Relaxed structures from a DFT study of the Frank partial of vacancy type in SiC (P63mc)

They can include metastable forms and reference structures, such as a clean host or a free molecule. Learned potentials proposed many of the starting structures, and made any amorphous part.

A clean dipole's atoms and cell (180 C and 180 Si atoms), relaxed in r2SCAN:
360
Lattice="16.3482 -19.0658 0 15.5611 19.0658 -0.0001 0 0 6.1553" pbc="T T T"
Si 7.482 1.142 0.356
C 24.277 -1.003 0.849
Si 24.427 -2.856 1.448
C 15.783 -16.791 1.535
Si 17.573 -16.087 1.534
C 17.549 -14.165 1.533
Si 13.962 -13.595 1.533
Si 19.306 -13.404 1.533
C 13.97 -11.672 1.533
C 19.299 -11.492 1.533
Si 12.216 -10.965 1.533
Si 17.501 -10.966 1.534
Si 22.822 -10.559 1.534
C 12.191 -9.081 1.533
C 17.479 -9.071 1.534
C 22.813 -8.678 1.534
Si 15.701 -8.485 1.533
Si 10.442 -8.371 1.533
Si 21.007 -8.217 1.533
C 15.676 -6.592 1.534
C 10.443 -6.519 1.533
C 20.988 -6.337 1.532
Si 12.198 -5.954 1.533
Si 17.42 -5.924 1.534
Si 22.745 -5.586 1.526
C 5.229 -5.549 1.533
Si 7.101 -5.447 1.534
C 12.149 -4.094 1.533
C 17.368 -4.051 1.536
C 22.699 -3.722 1.516
Si 8.586 -3.606 1.533
Si 13.882 -3.465 1.533
Si 19.102 -3.379 1.536
C 27.97 -3.008 1.543
Si 29.741 -2.27 1.538
Si 3.334 -2.127 1.533
C 6.988 -2.12 1.533
C 8.469 -1.741 1.533
C 13.781 -1.592 1.532
C 18.996 -1.519 1.547
Si 12.003 -1.004 1.532
Si 17.224 -0.926 1.542
Si 22.469 -0.824 1.45
C 29.609 -0.337 1.541
C 3.19 -0.166 1.532
Si 25.805 0.15 1.492
Si 31.415 0.348 1.538
Si 4.912 0.679 1.533
C 11.922 0.85 1.533
C 17.103 0.942 1.535
C 22.208 0.947 1.545
Si 10.134 1.351 1.533
Si 15.352 1.563 1.534
Si 20.478 1.566 1.543
C 25.811 2.364 1.515
C 4.822 2.612 1.533
Si 27.674 2.905 1.526
C 10.087 3.221 1.533
C 15.322 3.447 1.533
C 20.522 3.399 1.537
Si 6.522 3.52 1.533
Si 11.824 3.947 1.533
Si 17.066 4.09 1.533
C 27.73 4.867 1.533
C 6.512 5.397 1.533
C 22.381 5.653 1.538
C 11.824 5.826 1.533
Si 24.232 5.924 1.537
C 17.091 5.975 1.533
Si 8.268 6.178 1.533
Si 13.579 6.549 1.533
Si 18.869 6.563 1.533
C 24.218 7.811 1.534
C 8.284 8.066 1.532
C 13.603 8.45 1.533
C 18.899 8.461 1.533
Si 22.458 8.649 1.533
Si 11.811 8.979 1.533
Si 17.143 9.158 1.533
C 22.43 10.519 1.533
C 11.81 10.881 1.534
C 17.16 11.078 1.533
Si 10.003 11.362 1.543
Si 20.735 11.499 1.533
Si 15.365 11.706 1.533
C 15.362 13.636 1.532
Si 11.709 14.111 1.539
Si 17.166 14.309 1.533
C 17.094 16.245 1.532
C 26.327 -5.797 1.551
Si 22.327 3.829 1.568
Si 7.482 1.142 2.71
Si 14.849 -16.17 3.072
C 14.857 -14.244 3.072
C 20.22 -13.977 3.073
Si 16.636 -13.558 3.072
C 16.632 -11.639 3.072
C 11.325 -11.538 3.072
C 21.962 -11.253 3.074
Si 14.85 -11.035 3.072
Si 9.572 -10.758 3.072
Si 20.156 -10.793 3.073
C 14.831 -9.135 3.072
C 9.533 -8.892 3.072
C 20.139 -8.906 3.072
Si 13.071 -8.475 3.072
Si 18.344 -8.393 3.072
Si 7.788 -8.096 3.072
Si 23.681 -7.974 3.072
C 13.054 -6.592 3.072
C 18.319 -6.506 3.072
C 7.796 -6.263 3.072
C 23.66 -6.087 3.072
Si 14.801 -5.97 3.072
Si 9.603 -5.892 3.071
Si 20.069 -5.804 3.072
Si 25.381 -5.232 3.072
Si 4.374 -4.783 3.072
C 9.553 -4.066 3.071
C 14.752 -4.094 3.072
C 20.022 -3.944 3.072
Si 11.278 -3.469 3.072
Si 16.482 -3.437 3.072
Si 21.774 -3.253 3.072
C 25.292 -3.265 3.072
C 4.307 -2.755 3.072
Si 27.005 -2.404 3.072
Si 6.006 -1.809 3.072
C 11.152 -1.624 3.072
C 16.38 -1.561 3.072
C 21.72 -1.423 3.072
Si 9.339 -1.141 3.075
Si 14.616 -0.956 3.072
Si 19.871 -0.902 3.072
C 26.769 -0.443 3.072
C 0.463 -0.269 3.073
C 5.869 0.137 3.077
Si 28.624 0.286 3.072
Si 2.248 0.442 3.076
C 9.264 0.695 3.075
C 14.518 0.916 3.074
C 19.674 0.938 3.072
Si 23.213 1.31 3.072
Si 12.751 1.501 3.076
Si 17.931 1.575 3.072
C 28.583 2.236 3.072
C 2.155 2.377 3.072
C 7.435 2.992 3.069
Si 3.901 3.172 3.074
C 23.182 3.162 3.072
Si 25.029 3.22 3.072
C 12.714 3.377 3.073
C 17.918 3.45 3.072
Si 9.175 3.757 3.071
Si 19.672 4.036 3.072
Si 14.453 4.059 3.072
C 25.098 5.17 3.072
C 9.173 5.634 3.071
Si 26.886 5.615 3.072
Si 5.61 5.918 3.077
C 14.463 5.945 3.072
C 19.714 5.889 3.072
Si 21.523 6.331 3.072
Si 10.928 6.395 3.072
Si 16.224 6.617 3.072
C 21.531 8.185 3.072
C 10.948 8.288 3.072
C 16.253 8.524 3.072
Si 9.144 8.756 3.072
Si 19.814 9.024 3.072
Si 14.473 9.122 3.072
C 9.139 10.641 3.072
C 14.478 11.033 3.072
C 19.823 10.951 3.072
Si 12.675 11.592 3.072
Si 18.065 11.715 3.072
C 12.652 13.523 3.072
C 18.102 13.669 3.072
Si 14.427 14.251 3.072
C 14.347 16.178 3.072
Si 16.142 16.869 3.072
C 15.783 -16.791 4.61
Si 17.572 -16.087 4.61
C 17.548 -14.165 4.611
Si 13.962 -13.595 4.611
Si 19.305 -13.404 4.611
C 13.97 -11.672 4.611
C 19.298 -11.492 4.611
Si 12.216 -10.965 4.611
Si 17.5 -10.966 4.61
Si 22.823 -10.557 4.61
C 12.191 -9.081 4.611
C 17.479 -9.07 4.61
C 22.813 -8.677 4.61
Si 15.701 -8.485 4.611
Si 10.442 -8.371 4.611
Si 21.007 -8.217 4.611
C 15.676 -6.592 4.61
C 10.443 -6.518 4.611
C 20.988 -6.337 4.612
Si 12.198 -5.954 4.611
Si 17.42 -5.924 4.61
C 26.327 -5.797 4.593
Si 22.745 -5.586 4.618
C 5.229 -5.549 4.611
Si 7.102 -5.444 4.611
C 12.149 -4.094 4.611
C 17.368 -4.051 4.608
C 22.699 -3.722 4.628
Si 8.591 -3.609 4.611
Si 13.88 -3.464 4.611
Si 19.102 -3.379 4.607
C 27.97 -3.008 4.601
Si 29.741 -2.27 4.606
Si 3.336 -2.122 4.611
C 6.989 -2.109 4.611
C 8.471 -1.749 4.611
C 13.778 -1.589 4.612
C 18.996 -1.519 4.596
Si 11.999 -0.999 4.612
Si 17.225 -0.926 4.602
C 29.608 -0.337 4.603
C 3.207 -0.161 4.612
Si 31.414 0.348 4.606
Si 4.951 0.691 4.611
C 11.898 0.855 4.611
C 17.105 0.942 4.609
C 22.208 0.947 4.599
Si 10.09 1.362 4.611
Si 15.355 1.563 4.61
Si 20.478 1.566 4.601
C 25.811 2.364 4.629
C 4.824 2.609 4.611
Si 27.674 2.905 4.618
C 10.082 3.228 4.611
C 15.323 3.447 4.611
C 20.522 3.399 4.608
Si 6.535 3.469 4.611
Si 22.327 3.829 4.576
Si 11.822 3.946 4.611
Si 17.066 4.09 4.611
C 27.73 4.867 4.611
C 6.519 5.37 4.611
C 22.381 5.653 4.606
C 11.823 5.826 4.611
Si 24.231 5.923 4.607
C 17.091 5.975 4.611
Si 8.267 6.172 4.611
Si 13.578 6.548 4.611
Si 18.869 6.563 4.611
C 24.218 7.81 4.61
C 8.283 8.063 4.612
C 13.602 8.45 4.611
C 18.899 8.461 4.611
Si 22.458 8.649 4.611
Si 11.811 8.979 4.611
Si 17.143 9.158 4.611
C 22.43 10.519 4.611
C 11.81 10.881 4.61
C 17.16 11.078 4.611
Si 10.003 11.362 4.601
Si 20.736 11.499 4.611
Si 15.365 11.706 4.611
C 15.363 13.636 4.612
Si 11.709 14.111 4.605
Si 17.167 14.31 4.611
C 17.096 16.246 4.612
Si 24.427 -2.856 4.696
Si 22.469 -0.824 4.694
Si 25.806 0.15 4.652
C 24.277 -1.003 5.295
Si 14.856 -16.166 6.15
C 14.861 -14.241 6.15
C 20.219 -13.976 6.149
Si 16.637 -13.555 6.15
C 16.633 -11.637 6.15
C 11.323 -11.539 6.15
C 21.962 -11.252 6.147
Si 14.851 -11.035 6.15
Si 9.57 -10.758 6.15
Si 20.156 -10.793 6.149
C 14.831 -9.135 6.15
C 9.533 -8.893 6.15
C 20.138 -8.906 6.15
Si 13.071 -8.474 6.15
Si 18.341 -8.396 6.15
Si 7.788 -8.096 6.15
Si 23.682 -7.982 6.15
C 13.055 -6.592 6.15
C 18.311 -6.513 6.15
C 7.796 -6.262 6.15
C 23.671 -6.105 6.15
Si 14.803 -5.969 6.149
Si 20.057 -5.815 6.15
Si 25.42 -5.303 6.15
Si 4.374 -4.783 6.15
C 14.756 -4.092 6.149
C 19.989 -3.966 6.15
Si 11.277 -3.469 6.15
Si 16.488 -3.437 6.149
C 25.396 -3.449 6.15
Si 21.712 -3.262 6.15
C 4.308 -2.755 6.15
Si 27.04 -2.424 6.15
Si 6.007 -1.809 6.149
C 11.151 -1.624 6.15
C 16.398 -1.559 6.149
C 21.532 -1.449 6.15
Si 9.338 -1.141 6.147
Si 14.624 -0.956 6.149
Si 19.792 -0.895 6.15
C 26.902 -0.411 6.15
C 0.454 -0.269 6.149
C 5.87 0.137 6.144
Si 28.666 0.291 6.15
Si 2.244 0.442 6.146
C 9.264 0.695 6.146
C 14.521 0.915 6.148
C 19.663 0.952 6.15
Si 12.752 1.501 6.145
Si 22.812 1.52 6.15
Si 17.928 1.58 6.15
C 28.606 2.243 6.15
C 2.153 2.377 6.149
Si 3.901 3.172 6.147
C 23.162 3.228 6.15
Si 25.04 3.241 6.15
C 12.715 3.376 6.149
C 17.919 3.454 6.15
Si 19.677 4.034 6.15
Si 14.453 4.058 6.149
C 25.09 5.174 6.15
Si 26.884 5.616 6.15
Si 5.609 5.918 6.145
C 14.463 5.945 6.149
C 19.716 5.887 6.15
Si 21.526 6.322 6.15
Si 10.928 6.395 6.15
Si 16.224 6.616 6.15
C 21.533 8.18 6.15
C 10.949 8.288 6.15
C 16.253 8.524 6.15
Si 9.147 8.76 6.149
Si 19.815 9.022 6.15
Si 14.472 9.122 6.15
C 9.146 10.65 6.149
C 14.476 11.034 6.15
C 19.824 10.95 6.15
Si 12.671 11.592 6.15
Si 18.066 11.715 6.15
C 12.642 13.527 6.15
C 18.103 13.668 6.15
Si 14.422 14.251 6.15
C 14.34 16.179 6.15
Si 16.137 16.869 6.149
Si 9.602 -5.892 6.15
C 9.552 -4.066 6.151
C 7.436 2.993 6.152
Si 9.176 3.757 6.15
C 9.173 5.634 6.151

A clean dipole's atoms and cell (180 C and 180 Si atoms), relaxed in r2SCAN:
360
Lattice="16.2854 -19.0555 -0.0206 15.6376 19.0555 -0.066 0 0 6.1553" pbc="T T T"
C 19.756 5.863 -0.053
Si 16.259 6.61 -0.05
Si 18.309 -8.399 -0.04
Si 23.654 -7.968 -0.045
C 18.274 -6.519 -0.036
C 23.636 -6.094 -0.033
Si 14.768 -5.968 -0.033
Si 20.022 -5.827 -0.034
Si 25.353 -5.205 -0.018
C 14.721 -4.092 -0.031
C 19.953 -3.978 -0.034
Si 16.457 -3.442 -0.03
Si 21.688 -3.295 -0.034
C 25.288 -3.283 0.03
C 16.387 -1.565 -0.029
C 21.62 -1.472 -0.049
Si 14.622 -0.957 -0.031
Si 19.846 -0.929 -0.022
C 14.532 0.915 -0.033
C 19.689 0.919 -0.006
Si 23.086 1.302 0.031
Si 17.949 1.562 -0.02
C 23.24 3.117 -0.04
C 12.741 3.382 -0.037
C 17.952 3.437 -0.036
Si 19.712 4.007 -0.036
Si 14.482 4.06 -0.039
C 14.496 5.948 -0.045
Si 9.183 8.771 -0.036
C 9.181 10.661 -0.03
C 24.314 -0.069 0.128
Si 7.505 1.144 0.33
Si 25.937 0.367 1.15
C 27.957 -2.974 1.446
Si 29.745 -2.256 1.43
Si 22.663 -0.974 1.424
C 29.662 -0.321 1.397
Si 31.465 0.354 1.413
C 25.909 2.399 1.396
Si 27.756 2.943 1.41
Si 24.273 5.908 1.435
C 24.261 7.794 1.441
C 17.166 16.233 1.447
C 15.76 -16.776 1.482
Si 17.55 -16.079 1.486
C 12.151 -14.17 1.488
C 17.524 -14.159 1.489
Si 13.943 -13.574 1.49
Si 19.282 -13.402 1.489
C 13.941 -11.657 1.497
C 19.271 -11.492 1.493
Si 12.185 -10.956 1.501
Si 17.473 -10.963 1.495
Si 22.794 -10.55 1.489
C 12.157 -9.075 1.505
C 17.446 -9.072 1.5
C 22.782 -8.672 1.495
Si 15.669 -8.481 1.502
Si 10.409 -8.364 1.509
Si 20.967 -8.235 1.499
C 15.64 -6.591 1.505
C 10.407 -6.511 1.511
C 20.932 -6.373 1.504
Si 12.164 -5.947 1.508
Si 17.386 -5.928 1.505
C 26.29 -5.745 1.508
C 5.199 -5.566 1.521
Si 22.682 -5.638 1.504
Si 7.069 -5.466 1.517
C 12.112 -4.088 1.508
C 17.335 -4.057 1.508
C 22.581 -3.826 1.511
Si 8.527 -3.587 1.51
Si 13.851 -3.464 1.507
Si 19.073 -3.394 1.511
Si 24.194 -2.837 1.539
C 7.012 -2.159 1.508
Si 3.339 -2.136 1.511
C 8.476 -1.705 1.508
C 13.777 -1.59 1.508
C 18.998 -1.535 1.514
Si 12.005 -0.999 1.507
Si 17.229 -0.938 1.511
C 3.215 -0.175 1.504
Si 4.942 0.666 1.505
C 11.939 0.857 1.506
C 17.114 0.932 1.512
Si 10.155 1.364 1.506
Si 20.511 1.508 1.539
Si 15.368 1.559 1.507
C 4.856 2.601 1.506
C 10.115 3.232 1.504
C 15.35 3.445 1.501
C 20.575 3.353 1.499
Si 6.553 3.52 1.506
Si 22.378 3.791 1.472
Si 11.852 3.955 1.502
Si 17.097 4.079 1.5
C 6.548 5.397 1.507
C 22.427 5.618 1.465
C 11.857 5.835 1.498
C 17.126 5.965 1.489
Si 8.303 6.186 1.504
Si 18.906 6.544 1.482
Si 13.612 6.555 1.494
C 8.322 8.074 1.504
C 18.938 8.443 1.471
C 13.636 8.458 1.487
Si 22.499 8.628 1.456
Si 11.844 8.995 1.493
Si 17.181 9.148 1.477
C 22.473 10.498 1.454
C 11.841 10.902 1.491
C 17.201 11.068 1.47
Si 10.031 11.391 1.511
Si 20.778 11.476 1.461
Si 15.406 11.705 1.475
C 15.409 13.635 1.467
Si 11.746 14.134 1.486
Si 17.219 14.298 1.459
C 22.246 0.845 1.578
Si 7.504 1.144 2.683
C 26.799 -0.375 2.831
Si 28.675 0.309 2.905
C 28.651 2.256 2.947
Si 14.834 -16.152 3.021
C 14.834 -14.229 3.028
C 20.195 -13.975 3.028
Si 16.613 -13.548 3.029
C 16.603 -11.633 3.033
C 11.29 -11.533 3.04
C 21.935 -11.247 3.03
Si 14.822 -11.025 3.036
Si 9.537 -10.757 3.045
Si 20.127 -10.795 3.034
C 14.798 -9.129 3.041
C 9.501 -8.893 3.049
C 20.104 -8.914 3.04
Si 13.039 -8.468 3.043
Si 18.31 -8.398 3.04
Si 23.653 -7.968 3.036
C 13.019 -6.587 3.046
C 18.277 -6.517 3.045
C 23.631 -6.092 3.043
Si 14.768 -5.968 3.045
Si 9.566 -5.88 3.05
Si 20.026 -5.823 3.045
Si 25.34 -5.194 3.039
C 14.721 -4.092 3.046
C 9.502 -4.049 3.047
Si 11.239 -3.461 3.047
Si 16.456 -3.442 3.047
Si 26.969 -2.365 2.955
Si 6.023 -1.828 3.048
C 11.15 -1.616 3.046
C 16.385 -1.565 3.049
C 21.652 -1.462 3.021
Si 9.345 -1.122 3.05
Si 14.621 -0.957 3.047
Si 19.861 -0.924 3.047
C 0.492 -0.267 3.036
C 5.897 0.12 3.05
Si 2.278 0.437 3.046
C 9.286 0.711 3.049
C 14.534 0.915 3.049
Si 12.77 1.506 3.05
Si 17.944 1.561 3.05
C 2.191 2.372 3.045
C 7.463 2.995 3.042
Si 3.938 3.163 3.048
C 23.223 3.166 3.033
Si 25.103 3.22 2.962
C 12.741 3.382 3.042
C 17.953 3.438 3.038
Si 9.203 3.766 3.043
Si 19.716 4.007 3.034
Si 14.482 4.06 3.04
C 25.139 5.153 2.965
C 9.206 5.643 3.041
Si 26.934 5.616 2.964
C 14.496 5.948 3.033
C 19.756 5.862 3.019
Si 21.566 6.294 3.007
Si 10.961 6.406 3.037
Si 16.259 6.61 3.028
C 21.575 8.154 2.997
C 10.984 8.3 3.034
C 16.289 8.518 3.019
Si 9.183 8.771 3.043
Si 19.855 9 3.007
Si 14.508 9.126 3.023
C 9.179 10.66 3.048
C 19.866 10.928 3.002
C 14.514 11.039 3.018
Si 12.708 11.609 3.026
Si 18.109 11.701 3.006
C 12.686 13.542 3.022
C 18.153 13.654 2.999
Si 14.473 14.253 3.007
C 14.408 16.178 2.99
Si 16.216 16.86 2.985
Si 7.756 -8.105 3.057
C 7.765 -6.271 3.056
Si 4.351 -4.795 3.059
C 19.961 -3.972 3.054
Si 21.698 -3.283 3.058
C 25.253 -3.248 3.053
C 4.311 -2.768 3.051
C 19.673 0.925 3.066
Si 22.88 1.443 3.099
Si 5.647 5.915 3.051
C 29.658 -0.32 4.45
Si 25.923 0.209 4.431
C 27.932 -2.965 4.509
Si 29.735 -2.254 4.499
Si 31.462 0.353 4.474
C 25.876 2.36 4.486
Si 27.74 2.918 4.49
C 22.427 5.618 4.549
Si 24.273 5.909 4.513
C 24.261 7.794 4.518
C 18.939 8.44 4.548
Si 22.499 8.628 4.532
C 22.473 10.498 4.531
C 17.202 11.068 4.548
Si 20.778 11.476 4.538
C 15.411 13.635 4.546
Si 17.221 14.299 4.538
C 17.169 16.234 4.526
C 15.761 -16.777 4.558
Si 17.549 -16.079 4.562
C 12.143 -14.183 4.567
C 17.523 -14.159 4.567
Si 13.939 -13.58 4.568
Si 19.28 -13.403 4.566
C 13.939 -11.661 4.574
C 19.268 -11.495 4.57
Si 12.185 -10.956 4.578
Si 17.472 -10.964 4.572
Si 22.795 -10.549 4.567
C 12.157 -9.074 4.582
C 17.445 -9.073 4.577
C 22.785 -8.672 4.573
Si 15.669 -8.481 4.579
Si 10.408 -8.364 4.587
Si 20.977 -8.22 4.576
C 15.638 -6.591 4.583
C 10.406 -6.51 4.589
C 20.956 -6.342 4.583
Si 12.164 -5.947 4.585
Si 17.383 -5.928 4.583
C 26.279 -5.732 4.577
C 5.2 -5.565 4.599
Si 22.719 -5.584 4.585
Si 7.069 -5.463 4.595
C 12.112 -4.088 4.586
C 17.329 -4.057 4.585
C 22.676 -3.722 4.596
Si 8.533 -3.59 4.588
Si 13.85 -3.462 4.585
Si 19.064 -3.393 4.587
Si 3.342 -2.131 4.589
C 7.013 -2.147 4.586
C 8.479 -1.715 4.586
C 13.774 -1.588 4.586
C 18.999 -1.532 4.588
Si 12 -0.993 4.585
Si 17.232 -0.936 4.587
Si 22.438 -0.853 4.568
C 3.231 -0.17 4.583
Si 4.98 0.678 4.584
C 11.914 0.862 4.584
C 17.121 0.934 4.593
C 22.184 0.926 4.642
Si 10.111 1.376 4.584
Si 20.471 1.547 4.608
Si 15.373 1.559 4.587
C 4.858 2.599 4.584
C 10.109 3.24 4.582
C 15.352 3.445 4.579
C 20.56 3.379 4.58
Si 6.566 3.469 4.584
Si 22.374 3.79 4.596
Si 11.85 3.955 4.58
Si 17.1 4.078 4.577
C 6.555 5.37 4.585
C 11.856 5.835 4.576
C 17.128 5.964 4.567
Si 8.302 6.179 4.582
Si 18.908 6.54 4.56
Si 13.611 6.555 4.571
C 8.321 8.071 4.582
C 13.635 8.459 4.565
Si 11.843 8.996 4.57
Si 17.182 9.148 4.554
C 11.839 10.905 4.568
Si 10.028 11.397 4.585
Si 15.406 11.705 4.553
Si 11.738 14.139 4.558
Si 24.398 -2.771 4.656
C 24.349 -0.82 4.9
C 27.006 -0.373 5.933
Si 28.751 0.309 5.993
C 28.667 2.261 6.025
Si 25.091 3.239 6.034
C 25.14 5.165 6.041
Si 26.935 5.619 6.042
Si 14.839 -16.145 6.097
C 14.837 -14.225 6.105
C 20.195 -13.975 6.104
Si 16.614 -13.546 6.106
C 16.603 -11.632 6.111
C 11.291 -11.531 6.117
C 21.935 -11.247 6.103
Si 14.822 -11.025 6.113
Si 9.538 -10.758 6.123
Si 20.127 -10.795 6.107
C 14.798 -9.129 6.118
C 9.5 -8.893 6.126
C 20.103 -8.915 6.111
Si 13.039 -8.468 6.121
Si 7.756 -8.105 6.135
C 13.019 -6.587 6.124
C 7.765 -6.271 6.133
Si 9.566 -5.88 6.129
Si 4.351 -4.795 6.137
C 9.502 -4.049 6.128
Si 11.239 -3.461 6.125
C 4.312 -2.768 6.129
Si 27.015 -2.365 6.069
Si 6.024 -1.828 6.125
C 11.15 -1.616 6.124
Si 9.345 -1.122 6.122
C 0.478 -0.267 6.111
C 5.898 0.12 6.118
Si 2.272 0.437 6.115
C 9.286 0.711 6.12
Si 12.769 1.506 6.118
C 2.189 2.371 6.122
C 7.463 2.995 6.125
Si 3.937 3.163 6.121
Si 9.204 3.766 6.121
C 9.207 5.643 6.121
Si 5.646 5.915 6.119
Si 21.564 6.301 6.086
Si 10.961 6.406 6.115
C 21.575 8.158 6.074
C 10.985 8.3 6.111
C 16.289 8.519 6.096
Si 19.854 9.002 6.084
Si 14.508 9.127 6.101
C 19.866 10.929 6.079
C 14.513 11.039 6.095
Si 12.707 11.61 6.103
Si 18.109 11.701 6.084
C 12.682 13.545 6.096
C 18.154 13.654 6.077
Si 14.47 14.254 6.082
C 14.402 16.181 6.064
Si 16.211 16.861 6.06
